Relaxed structures from a DFT study of Mg on Ta's site at the coherent twin boundary on (112) in Ta (Im-3m)

They can include metastable forms and reference structures, such as a clean host or a free molecule. Learned potentials proposed many of the starting structures, and made any amorphous part.

A guest at one site (MgTa155), relaxed in r2SCAN with the slip held:
156
Lattice="0 -9.348 0 8.5867 4.674 0 0 0 35.1495" pbc="T T T"
Ta 0.497 -2.337 0.647
Ta 3.358 -2.337 0.649
Ta 0.495 -7.011 0.65
Ta 3.354 -7.011 0.655
Ta 6.215 -2.337 0.655
Ta 6.218 2.337 0.654
Ta 2.409 -4.676 2
Ta 5.272 -4.678 2.008
Ta 8.137 -4.677 1.996
Ta 2.409 0.002 2
Ta 5.272 0.004 2.008
Ta 8.137 0.003 1.996
Ta 1.455 -2.337 3.342
Ta 7.174 -2.337 3.337
Ta 4.325 2.337 3.347
Ta 1.451 -7.011 3.355
Ta 4.317 -2.337 3.351
Ta 7.18 2.337 3.351
Ta 0.493 -4.669 4.694
Ta 3.355 -4.683 4.711
Ta 6.222 -4.68 4.707
Ta 0.493 -0.005 4.694
Ta 3.355 0.009 4.711
Ta 6.222 0.006 4.707
Ta 2.41 -2.337 6.02
Ta 8.101 -2.337 5.989
Ta 2.406 -7.011 6.068
Ta 5.268 -2.337 6.054
Ta 5.237 2.337 6.065
Ta 8.118 2.337 6.06
Ta 1.461 -4.624 7.324
Ta 1.461 -0.05 7.324
Ta 4.3 -4.675 7.38
Ta 7.168 -4.683 7.364
Ta 4.3 0.001 7.38
Ta 7.168 0.009 7.364
Mg 0.574 -7.011 8.729
Ta 3.418 -2.337 8.748
Ta 3.493 -7.011 8.805
Ta 0.578 -2.337 8.774
Ta 6.263 -2.337 8.758
Ta 6.331 2.337 8.78
Ta 2.04 -4.666 10.111
Ta 4.882 -4.669 10.128
Ta 7.728 -4.659 10.126
Ta 2.04 -0.008 10.111
Ta 4.882 -0.005 10.128
Ta 7.728 -0.015 10.126
Ta 2.888 -7.011 11.546
Ta 2.863 -2.337 11.518
Ta 5.745 -2.337 11.513
Ta 5.729 2.337 11.526
Ta 8.586 2.337 11.523
Ta 0.01 -7.011 11.566
Ta 0.957 -4.678 12.821
Ta 3.823 -4.668 12.831
Ta 6.693 -4.669 12.833
Ta 0.957 0.004 12.821
Ta 3.823 -0.006 12.831
Ta 6.693 -0.005 12.833
Ta 1.924 -7.011 14.183
Ta 1.922 -2.337 14.178
Ta 4.786 -2.337 14.186
Ta 7.65 -2.337 14.211
Ta 4.796 2.337 14.186
Ta 7.65 2.337 14.188
Ta 0.024 -4.673 15.534
Ta 2.884 -4.67 15.533
Ta 5.747 -4.674 15.534
Ta 0.024 -0.001 15.534
Ta 2.884 -0.004 15.533
Ta 5.747 0 15.534
Ta 0.98 -7.011 16.883
Ta 3.84 -7.011 16.875
Ta 0.974 -2.337 16.884
Ta 3.836 -2.337 16.882
Ta 6.699 -2.337 16.888
Ta 6.699 2.337 16.881
Ta 1.927 -4.673 18.234
Ta 4.788 -4.674 18.234
Ta 7.651 -4.675 18.235
Ta 1.927 -0.001 18.234
Ta 4.788 0 18.234
Ta 7.651 0.001 18.235
Ta 0.015 -7.011 19.583
Ta 2.876 -7.011 19.579
Ta 0.01 -2.337 19.584
Ta 2.875 -2.337 19.582
Ta 5.739 -2.337 19.584
Ta 5.736 2.337 19.583
Ta 0.967 -4.673 20.931
Ta 3.829 -4.674 20.93
Ta 6.692 -4.674 20.931
Ta 0.967 -0.001 20.931
Ta 3.829 0 20.93
Ta 6.692 0 20.931
Ta 1.926 -7.011 22.279
Ta 1.926 -2.337 22.281
Ta 4.789 -2.337 22.28
Ta 7.651 -2.337 22.28
Ta 4.787 2.337 22.281
Ta 7.649 2.337 22.283
Ta 0.029 -4.674 23.635
Ta 2.892 -4.675 23.634
Ta 5.753 -4.674 23.635
Ta 0.029 0 23.635
Ta 2.892 0.001 23.634
Ta 5.753 0 23.635
Ta 0.981 -7.011 24.941
Ta 3.843 -7.011 24.941
Ta 0.981 -2.337 24.94
Ta 3.843 -2.337 24.94
Ta 6.705 -2.337 24.942
Ta 6.705 2.337 24.941
Ta 1.835 -4.674 26.342
Ta 4.697 -4.674 26.343
Ta 7.56 -4.674 26.343
Ta 1.835 0 26.342
Ta 4.697 0 26.343
Ta 7.56 0 26.343
Ta 0.402 -7.011 27.69
Ta 3.265 -7.011 27.69
Ta 0.404 -2.337 27.69
Ta 3.266 -2.337 27.692
Ta 6.127 -2.337 27.691
Ta 6.128 2.337 27.691
Ta 2.41 -4.674 29.092
Ta 5.272 -4.674 29.094
Ta 8.134 -4.674 29.093
Ta 2.41 0 29.092
Ta 5.272 0 29.094
Ta 8.134 0 29.093
Ta 1.46 -7.011 30.397
Ta 1.46 -2.337 30.399
Ta 4.323 -2.337 30.401
Ta 7.185 -2.337 30.4
Ta 4.323 2.337 30.399
Ta 7.184 2.337 30.398
Ta 0.495 -4.674 31.752
Ta 3.358 -4.674 31.754
Ta 6.22 -4.674 31.753
Ta 0.495 0 31.752
Ta 3.358 0 31.754
Ta 6.22 0 31.753
Ta 2.4 -7.011 33.103
Ta 2.4 -2.337 33.102
Ta 5.262 -2.337 33.106
Ta 8.124 -2.337 33.101
Ta 5.262 2.337 33.102
Ta 8.123 2.337 33.1
Ta 1.446 -4.675 34.449
Ta 7.169 -4.674 34.449
Ta 1.446 0.001 34.449
Ta 7.169 0 34.449
Ta 4.307 -4.676 34.452
Ta 4.307 0.002 34.452

A guest at one site (MgTa155), relaxed in r2SCAN with the slip held:
156
Lattice="0 -9.348 0 8.5867 4.674 0 0 0 35.1495" pbc="T T T"
Ta 0.495 -7.006 0.645
Ta 3.354 -7.011 0.649
Ta 0.495 -2.342 0.645
Ta 3.354 -2.337 0.649
Ta 6.217 -2.334 0.656
Ta 6.217 2.334 0.656
Ta 2.404 -4.674 1.99
Ta 5.262 -4.674 2.002
Ta 8.123 -4.674 1.976
Ta 2.405 0 2.01
Ta 5.28 0 1.994
Ta 8.131 0 2.009
Ta 1.452 -7.002 3.346
Ta 1.452 -2.346 3.346
Ta 4.313 -2.332 3.36
Ta 7.184 -2.342 3.359
Ta 4.313 2.332 3.36
Ta 7.184 2.342 3.359
Ta 0.482 0 4.612
Ta 0.504 -4.674 4.71
Ta 3.378 -4.674 4.682
Ta 6.234 -4.674 4.704
Ta 3.363 0 4.697
Ta 6.199 0 4.703
Ta 2.422 -6.961 6.027
Ta 2.422 -2.387 6.027
Ta 8.126 -2.337 6.048
Ta 8.126 2.337 6.048
Ta 5.269 -2.35 6.063
Ta 5.269 2.35 6.063
Mg 1.462 0 7.326
Ta 1.441 -4.674 7.37
Ta 4.29 -4.674 7.366
Ta 7.144 -4.674 7.371
Ta 4.365 0 7.351
Ta 7.187 0 7.367
Ta 0.583 -6.983 8.784
Ta 3.45 -7.007 8.783
Ta 0.583 -2.365 8.784
Ta 3.45 -2.341 8.783
Ta 6.314 -2.343 8.765
Ta 6.314 2.343 8.765
Ta 2.015 -4.674 10.121
Ta 4.879 -4.674 10.131
Ta 4.874 0 10.095
Ta 7.747 0 10.115
Ta 7.709 -4.674 10.155
Ta 1.991 0 10.161
Ta 0.004 -7.012 11.518
Ta 2.861 -7.023 11.522
Ta 0.004 -2.336 11.518
Ta 2.861 -2.325 11.522
Ta 5.722 -2.339 11.521
Ta 5.722 2.339 11.521
Ta 0.952 -4.674 12.834
Ta 3.815 -4.674 12.835
Ta 6.67 -4.674 12.847
Ta 0.957 0 12.832
Ta 3.829 0 12.818
Ta 6.685 0 12.827
Ta 1.928 -7.011 14.184
Ta 1.928 -2.337 14.184
Ta 4.787 -2.336 14.186
Ta 7.649 -2.333 14.183
Ta 4.787 2.336 14.186
Ta 7.649 2.333 14.183
Ta 0.019 -4.674 15.537
Ta 2.884 -4.674 15.54
Ta 5.747 -4.674 15.534
Ta 0.024 0 15.53
Ta 2.888 0 15.533
Ta 5.746 0 15.532
Ta 0.98 -7.011 16.883
Ta 3.841 -7.012 16.886
Ta 0.98 -2.337 16.883
Ta 3.841 -2.336 16.886
Ta 6.704 -2.337 16.884
Ta 6.704 2.337 16.884
Ta 1.93 -4.674 18.232
Ta 4.793 -4.674 18.232
Ta 7.655 -4.674 18.234
Ta 1.929 0 18.231
Ta 4.791 0 18.235
Ta 7.653 0 18.235
Ta 0.018 -7.011 19.582
Ta 2.88 -7.011 19.582
Ta 0.018 -2.337 19.582
Ta 2.88 -2.337 19.582
Ta 5.743 -2.336 19.582
Ta 5.743 2.336 19.582
Ta 0.973 -4.674 20.931
Ta 3.835 -4.674 20.931
Ta 6.696 -4.674 20.931
Ta 0.972 0 20.931
Ta 3.835 0 20.933
Ta 6.697 0 20.932
Ta 1.931 -7.011 22.28
Ta 1.931 -2.337 22.28
Ta 4.793 -2.337 22.281
Ta 7.655 -2.337 22.281
Ta 4.793 2.337 22.281
Ta 7.655 2.337 22.281
Ta 0.034 -4.674 23.634
Ta 2.895 -4.674 23.634
Ta 5.758 -4.674 23.634
Ta 0.034 0 23.634
Ta 2.896 0 23.633
Ta 5.758 0 23.635
Ta 0.984 -7.011 24.941
Ta 3.847 -7.011 24.941
Ta 0.984 -2.337 24.941
Ta 3.847 -2.337 24.941
Ta 6.708 -2.338 24.942
Ta 6.708 2.338 24.942
Ta 1.837 -4.674 26.344
Ta 4.7 -4.674 26.343
Ta 7.563 -4.674 26.344
Ta 1.837 0 26.341
Ta 4.699 0 26.344
Ta 7.56 0 26.343
Ta 0.402 -7.011 27.691
Ta 3.264 -7.011 27.689
Ta 0.402 -2.337 27.691
Ta 3.264 -2.337 27.689
Ta 6.126 -2.337 27.691
Ta 6.126 2.337 27.691
Ta 2.408 -4.674 29.093
Ta 5.271 -4.674 29.094
Ta 8.131 -4.674 29.095
Ta 2.408 0 29.09
Ta 5.27 0 29.093
Ta 8.133 0 29.092
Ta 1.456 -7.011 30.399
Ta 1.456 -2.337 30.399
Ta 4.319 -2.336 30.4
Ta 7.18 -2.337 30.401
Ta 4.319 2.336 30.4
Ta 7.18 2.337 30.401
Ta 0.493 0 31.75
Ta 0.489 -4.674 31.751
Ta 3.354 -4.674 31.752
Ta 6.217 -4.674 31.756
Ta 3.354 0 31.754
Ta 6.214 0 31.752
Ta 2.393 -7.01 33.099
Ta 2.393 -2.337 33.099
Ta 5.255 -2.336 33.102
Ta 8.118 -2.338 33.101
Ta 5.255 2.336 33.102
Ta 8.118 2.338 33.101
Ta 1.44 -4.674 34.445
Ta 4.302 -4.674 34.448
Ta 7.161 -4.674 34.457
Ta 1.442 0 34.451
Ta 4.302 0 34.459
Ta 7.161 0 34.456

A guest at one site (MgTa155), relaxed in r2SCAN with the slip held:
156
Lattice="0 -9.348 0 8.5867 4.674 0 0 0 35.1495" pbc="T T T"
Ta 0.492 -7.011 0.635
Ta 3.355 -2.337 0.645
Ta 6.225 2.337 0.641
Ta 3.354 -7.011 0.656
Ta 0.495 -2.337 0.655
Ta 6.214 -2.337 0.66
Ta 2.405 -4.668 2.001
Ta 5.266 -4.681 2.012
Ta 8.136 -4.669 2.002
Ta 2.405 -0.006 2.001
Ta 5.266 0.007 2.012
Ta 8.136 -0.005 2.002
Ta 1.443 -7.011 3.293
Ta 4.326 -2.337 3.33
Ta 4.317 2.337 3.344
Ta 7.155 2.337 3.34
Ta 1.448 -2.337 3.358
Ta 7.188 -2.337 3.361
Ta 0.485 -4.671 4.688
Ta 6.225 -4.67 4.708
Ta 3.38 -4.63 4.677
Ta 0.485 -0.003 4.688
Ta 3.38 -0.044 4.677
Ta 6.225 -0.004 4.708
Mg 2.407 -7.011 6.068
Ta 2.389 -2.337 6.052
Ta 5.231 -2.337 6.055
Ta 8.07 -2.337 6.064
Ta 5.306 2.337 6.059
Ta 8.136 2.337 6.053
Ta 4.289 -4.691 7.375
Ta 7.152 -4.676 7.365
Ta 1.411 -4.62 7.37
Ta 1.411 -0.054 7.37
Ta 4.289 0.017 7.375
Ta 7.152 0.002 7.365
Ta 0.586 -7.011 8.771
Ta 3.481 -7.011 8.834
Ta 0.579 -2.337 8.797
Ta 3.45 -2.337 8.76
Ta 6.338 -2.337 8.774
Ta 6.308 2.337 8.772
Ta 2.019 -4.678 10.115
Ta 4.883 -4.668 10.112
Ta 7.746 -4.677 10.12
Ta 2.019 0.004 10.115
Ta 4.883 -0.006 10.112
Ta 7.746 0.003 10.12
Ta 0.018 -7.011 11.512
Ta 2.881 -7.011 11.535
Ta 0.011 -2.337 11.538
Ta 2.87 -2.337 11.517
Ta 5.738 -2.337 11.519
Ta 5.736 2.337 11.522
Ta 0.966 -4.675 12.829
Ta 3.831 -4.672 12.83
Ta 6.69 -4.671 12.832
Ta 0.966 0.001 12.829
Ta 3.831 -0.002 12.83
Ta 6.69 -0.003 12.832
Ta 1.931 -7.011 14.183
Ta 1.931 -2.337 14.185
Ta 4.794 -2.337 14.183
Ta 7.656 -2.337 14.183
Ta 4.792 2.337 14.185
Ta 7.652 2.337 14.184
Ta 0.023 -4.674 15.535
Ta 2.886 -4.673 15.534
Ta 5.748 -4.672 15.534
Ta 0.023 0 15.535
Ta 2.886 -0.001 15.534
Ta 5.748 -0.002 15.534
Ta 0.977 -7.011 16.881
Ta 3.838 -7.011 16.883
Ta 0.978 -2.337 16.883
Ta 3.839 -2.337 16.881
Ta 6.703 -2.337 16.883
Ta 6.7 2.337 16.882
Ta 1.925 -4.674 18.231
Ta 4.788 -4.674 18.231
Ta 7.65 -4.674 18.232
Ta 1.925 0 18.231
Ta 4.788 0 18.231
Ta 7.65 0 18.232
Ta 0.01 -7.011 19.581
Ta 2.873 -7.011 19.582
Ta 0.012 -2.337 19.581
Ta 2.873 -2.337 19.582
Ta 5.736 -2.337 19.582
Ta 5.736 2.337 19.581
Ta 0.965 -4.674 20.93
Ta 3.827 -4.674 20.931
Ta 6.69 -4.674 20.93
Ta 0.965 0 20.93
Ta 3.827 0 20.931
Ta 6.69 0 20.93
Ta 1.924 -7.011 22.279
Ta 1.924 -2.337 22.279
Ta 4.786 -2.337 22.279
Ta 7.649 -2.337 22.28
Ta 4.786 2.337 22.28
Ta 7.648 2.337 22.279
Ta 0.027 -4.674 23.633
Ta 2.889 -4.674 23.633
Ta 5.752 -4.674 23.633
Ta 0.027 0 23.633
Ta 2.889 0 23.633
Ta 5.752 0 23.633
Ta 0.977 -7.011 24.939
Ta 3.84 -7.011 24.94
Ta 0.978 -2.337 24.939
Ta 3.841 -2.337 24.94
Ta 6.702 -2.337 24.94
Ta 6.703 2.337 24.94
Ta 1.834 -4.674 26.342
Ta 4.697 -4.674 26.342
Ta 7.559 -4.674 26.342
Ta 1.834 0 26.342
Ta 4.697 0.001 26.342
Ta 7.559 0 26.342
Ta 0.404 -7.011 27.69
Ta 3.268 -7.011 27.69
Ta 0.406 -2.337 27.689
Ta 3.268 -2.337 27.69
Ta 6.13 -2.337 27.69
Ta 6.13 2.337 27.69
Ta 2.414 -4.674 29.092
Ta 5.276 -4.674 29.093
Ta 8.138 -4.674 29.093
Ta 2.414 0 29.092
Ta 5.276 0 29.093
Ta 8.138 0 29.093
Ta 1.463 -7.011 30.397
Ta 1.462 -2.337 30.397
Ta 4.326 -2.337 30.398
Ta 7.188 -2.337 30.4
Ta 4.326 2.337 30.4
Ta 7.187 2.337 30.398
Ta 0.498 -4.674 31.75
Ta 0.498 0 31.75
Ta 3.36 -4.674 31.75
Ta 6.222 -4.674 31.751
Ta 3.36 0 31.75
Ta 6.222 0 31.751
Ta 2.402 -7.011 33.104
Ta 2.403 -2.337 33.099
Ta 5.263 -2.337 33.099
Ta 8.122 -2.337 33.105
Ta 5.262 2.337 33.105
Ta 8.123 2.337 33.104
Ta 1.446 -4.671 34.449
Ta 4.307 -4.673 34.449
Ta 1.446 -0.003 34.449
Ta 4.307 -0.001 34.449
Ta 7.17 -4.676 34.456
Ta 7.17 0.002 34.456

A guest at one site (MgTa155), relaxed in r2SCAN with the slip held:
156
Lattice="0 -9.348 0 8.5867 4.674 0 0 0 35.1495" pbc="T T T"
Ta 0.491 -7.011 0.647
Ta 3.384 -6.962 0.626
Ta 3.384 -2.386 0.626
Ta 0.491 -2.337 0.647
Ta 6.228 -2.344 0.66
Ta 6.228 2.344 0.66
Ta 2.408 -4.674 2.005
Ta 5.246 -4.674 2.003
Ta 8.072 -4.674 2.006
Mg 2.411 0 2.003
Ta 5.336 0 1.997
Ta 8.16 0 2.008
Ta 7.171 -2.334 3.35
Ta 7.171 2.334 3.35
Ta 1.425 -6.963 3.382
Ta 1.425 -2.385 3.382
Ta 4.319 -2.335 3.362
Ta 4.319 2.335 3.362
Ta 0.481 -4.674 4.729
Ta 3.358 -4.674 4.699
Ta 6.236 -4.674 4.713
Ta 0.491 0 4.711
Ta 6.21 0 4.698
Ta 3.373 0 4.767
Ta 2.395 -7.009 6.058
Ta 2.395 -2.339 6.058
Ta 5.251 -2.337 6.054
Ta 8.118 -2.343 6.053
Ta 5.251 2.337 6.054
Ta 8.118 2.343 6.053
Ta 1.44 -4.674 7.377
Ta 4.3 -4.674 7.364
Ta 7.153 -4.674 7.375
Ta 1.446 0 7.358
Ta 4.305 0 7.384
Ta 7.169 0 7.362
Ta 0.583 -7.012 8.771
Ta 3.442 -7.011 8.772
Ta 0.583 -2.336 8.771
Ta 3.442 -2.337 8.772
Ta 6.307 -2.339 8.765
Ta 6.307 2.339 8.765
Ta 2.015 -4.674 10.124
Ta 4.878 -4.674 10.114
Ta 7.739 -4.674 10.117
Ta 2.013 0 10.112
Ta 4.88 0 10.122
Ta 7.74 0 10.115
Ta 0.009 -7.01 11.521
Ta 2.872 -7.013 11.522
Ta 0.009 -2.338 11.521
Ta 2.872 -2.335 11.522
Ta 5.734 -2.34 11.522
Ta 5.734 2.34 11.522
Ta 0.961 -4.674 12.828
Ta 3.824 -4.674 12.827
Ta 6.686 -4.674 12.829
Ta 0.963 0 12.827
Ta 3.825 0 12.83
Ta 6.686 0 12.825
Ta 1.927 -7.011 14.182
Ta 1.927 -2.337 14.182
Ta 4.789 -2.337 14.182
Ta 7.651 -2.337 14.181
Ta 4.789 2.337 14.182
Ta 7.651 2.337 14.181
Ta 0.023 -4.674 15.531
Ta 2.885 -4.674 15.532
Ta 5.748 -4.674 15.531
Ta 0.023 0 15.53
Ta 2.886 0 15.532
Ta 5.749 0 15.531
Ta 0.978 -7.012 16.88
Ta 3.84 -7.011 16.88
Ta 0.978 -2.336 16.88
Ta 3.84 -2.337 16.88
Ta 6.702 -2.337 16.88
Ta 6.702 2.337 16.88
Ta 1.927 -4.674 18.23
Ta 4.789 -4.674 18.229
Ta 7.651 -4.674 18.23
Ta 1.927 0 18.23
Ta 4.789 0 18.23
Ta 7.651 0 18.229
Ta 0.014 -7.011 19.58
Ta 2.876 -7.012 19.58
Ta 0.014 -2.337 19.58
Ta 2.876 -2.336 19.58
Ta 5.738 -2.337 19.58
Ta 5.738 2.337 19.58
Ta 0.969 -4.674 20.928
Ta 3.831 -4.674 20.928
Ta 6.693 -4.674 20.928
Ta 0.968 0 20.929
Ta 3.831 0 20.929
Ta 6.693 0 20.928
Ta 1.927 -7.011 22.278
Ta 1.927 -2.337 22.278
Ta 4.789 -2.337 22.278
Ta 7.651 -2.337 22.278
Ta 4.789 2.337 22.278
Ta 7.651 2.337 22.278
Ta 0.03 -4.674 23.632
Ta 2.892 -4.674 23.632
Ta 5.754 -4.674 23.631
Ta 0.029 0 23.633
Ta 2.892 0 23.632
Ta 5.755 0 23.631
Ta 0.98 -7.012 24.939
Ta 3.843 -7.012 24.938
Ta 0.98 -2.336 24.939
Ta 3.843 -2.336 24.938
Ta 6.705 -2.338 24.938
Ta 6.705 2.338 24.938
Ta 1.833 -4.674 26.341
Ta 4.695 -4.674 26.34
Ta 7.56 -4.674 26.345
Ta 1.837 0 26.34
Ta 4.697 0 26.341
Ta 7.558 0 26.34
Ta 0.405 -7.011 27.688
Ta 3.266 -7.011 27.688
Ta 0.405 -2.337 27.688
Ta 3.266 -2.337 27.688
Ta 6.129 -2.337 27.687
Ta 6.129 2.337 27.687
Ta 2.413 -4.674 29.089
Ta 5.276 -4.674 29.088
Ta 8.135 -4.674 29.097
Ta 2.413 0 29.093
Ta 5.274 0 29.094
Ta 8.137 0 29.094
Ta 1.464 -7.008 30.398
Ta 1.464 -2.34 30.398
Ta 4.325 -2.337 30.397
Ta 7.188 -2.336 30.402
Ta 4.325 2.337 30.397
Ta 7.188 2.336 30.402
Ta 3.356 -4.674 31.747
Ta 0.494 0 31.737
Ta 6.228 0 31.743
Ta 0.497 -4.674 31.757
Ta 6.217 -4.674 31.756
Ta 3.358 0 31.758
Ta 2.398 -7.006 33.105
Ta 2.398 -2.342 33.105
Ta 5.261 -2.331 33.111
Ta 8.13 -2.341 33.107
Ta 5.261 2.331 33.111
Ta 8.13 2.341 33.107
Ta 4.319 -4.674 34.429
Ta 1.431 0 34.394
Ta 4.316 0 34.447
Ta 7.147 0 34.446
Ta 1.444 -4.674 34.462
Ta 7.181 -4.674 34.457

A guest at one site (MgTa155), relaxed in r2SCAN with the slip held:
156
Lattice="0 -9.348 0 8.5867 4.674 0 0 0 35.1495" pbc="T T T"
Mg 0.495 -7.011 0.655
Ta 3.419 -7.011 0.656
Ta 0.495 -2.337 0.655
Ta 3.333 -2.337 0.651
Ta 6.158 -2.337 0.653
Ta 6.245 2.337 0.658
Ta 2.414 -4.672 2.008
Ta 5.264 -4.679 1.999
Ta 8.107 -4.723 2.036
Ta 2.414 -0.002 2.008
Ta 5.264 0.005 1.999
Ta 8.107 0.049 2.036
Ta 1.457 -2.337 3.348
Ta 1.466 -7.011 3.413
Ta 4.335 -2.337 3.362
Ta 7.172 -2.337 3.357
Ta 4.308 2.337 3.353
Ta 7.167 2.337 3.381
Ta 0.5 -4.67 4.706
Ta 3.355 -4.676 4.7
Ta 6.223 -4.667 4.697
Ta 0.5 -0.004 4.706
Ta 3.355 0.002 4.7
Ta 6.223 -0.007 4.697
Ta 2.399 -7.011 6.074
Ta 2.394 -2.337 6.057
Ta 5.248 -2.337 6.067
Ta 8.12 -2.337 6.054
Ta 5.261 2.337 6.056
Ta 8.122 2.337 6.068
Ta 1.443 -4.672 7.37
Ta 4.306 -4.672 7.363
Ta 7.169 -4.673 7.369
Ta 1.443 -0.002 7.37
Ta 4.306 -0.002 7.363
Ta 7.169 -0.001 7.369
Ta 0.587 -7.011 8.768
Ta 3.452 -7.011 8.768
Ta 0.585 -2.337 8.773
Ta 3.45 -2.337 8.766
Ta 6.312 -2.337 8.767
Ta 6.312 2.337 8.774
Ta 2.017 -4.673 10.121
Ta 4.88 -4.673 10.118
Ta 7.742 -4.673 10.119
Ta 2.017 -0.001 10.121
Ta 4.88 -0.001 10.118
Ta 7.742 -0.001 10.119
Ta 0.013 -7.011 11.52
Ta 2.873 -7.011 11.521
Ta 0.01 -2.337 11.521
Ta 2.873 -2.337 11.521
Ta 5.736 -2.337 11.52
Ta 5.734 2.337 11.519
Ta 0.961 -4.675 12.828
Ta 3.823 -4.673 12.827
Ta 6.685 -4.674 12.827
Ta 0.961 0.001 12.828
Ta 3.823 -0.001 12.827
Ta 6.685 0 12.827
Ta 1.926 -7.011 14.181
Ta 1.927 -2.337 14.181
Ta 4.788 -2.337 14.182
Ta 7.651 -2.337 14.181
Ta 4.788 2.337 14.18
Ta 7.651 2.337 14.181
Ta 0.022 -4.674 15.531
Ta 2.885 -4.674 15.531
Ta 5.746 -4.674 15.53
Ta 0.022 0 15.531
Ta 2.885 0 15.531
Ta 5.746 0 15.53
Ta 0.977 -7.011 16.879
Ta 3.839 -7.011 16.88
Ta 0.977 -2.337 16.88
Ta 3.84 -2.337 16.88
Ta 6.702 -2.337 16.879
Ta 6.701 2.337 16.879
Ta 1.926 -4.674 18.23
Ta 4.789 -4.674 18.229
Ta 7.651 -4.674 18.229
Ta 1.926 0 18.23
Ta 4.789 0 18.229
Ta 7.651 0 18.229
Ta 0.013 -7.011 19.58
Ta 2.876 -7.011 19.579
Ta 0.014 -2.337 19.579
Ta 2.876 -2.337 19.58
Ta 5.738 -2.337 19.579
Ta 5.737 2.337 19.579
Ta 0.968 -4.674 20.928
Ta 3.831 -4.674 20.928
Ta 6.693 -4.674 20.928
Ta 0.968 0 20.928
Ta 3.831 0 20.928
Ta 6.693 0 20.928
Ta 1.927 -7.011 22.278
Ta 1.927 -2.337 22.278
Ta 4.789 -2.337 22.278
Ta 7.651 -2.337 22.277
Ta 4.789 2.337 22.277
Ta 7.651 2.337 22.278
Ta 0.03 -4.675 23.631
Ta 2.892 -4.674 23.631
Ta 5.755 -4.675 23.632
Ta 0.03 0.001 23.631
Ta 2.892 0 23.631
Ta 5.755 0.001 23.632
Ta 0.978 -7.011 24.939
Ta 3.841 -7.011 24.939
Ta 0.981 -2.337 24.938
Ta 3.843 -2.337 24.94
Ta 6.704 -2.337 24.938
Ta 6.705 2.337 24.938
Ta 1.836 -4.675 26.34
Ta 4.698 -4.675 26.341
Ta 7.56 -4.675 26.337
Ta 1.836 0.001 26.34
Ta 4.698 0.001 26.341
Ta 7.56 0.001 26.337
Ta 0.404 -7.011 27.691
Ta 3.266 -7.011 27.692
Ta 0.406 -2.337 27.686
Ta 3.266 -2.337 27.685
Ta 6.126 -2.337 27.691
Ta 6.128 2.337 27.693
Ta 2.408 -4.675 29.09
Ta 5.271 -4.676 29.096
Ta 8.135 -4.676 29.089
Ta 2.408 0.001 29.09
Ta 5.271 0.002 29.096
Ta 8.135 0.002 29.089
Ta 1.458 -7.011 30.405
Ta 1.456 -2.337 30.39
Ta 4.317 -2.337 30.403
Ta 7.178 -2.337 30.384
Ta 4.329 2.337 30.392
Ta 7.184 2.337 30.402
Ta 0.491 -4.67 31.753
Ta 3.354 -4.681 31.762
Ta 6.223 -4.672 31.759
Ta 0.491 -0.004 31.753
Ta 3.354 0.007 31.762
Ta 6.223 -0.002 31.759
Ta 8.111 -2.337 33.045
Ta 2.406 -7.011 33.102
Ta 2.41 -2.337 33.077
Ta 5.27 -2.337 33.106
Ta 5.243 2.337 33.096
Ta 8.121 2.337 33.111
Ta 1.47 -4.625 34.423
Ta 1.47 -0.049 34.423
Ta 4.313 -4.669 34.46
Ta 7.164 -4.676 34.45
Ta 4.313 -0.005 34.46
Ta 7.164 0.002 34.45
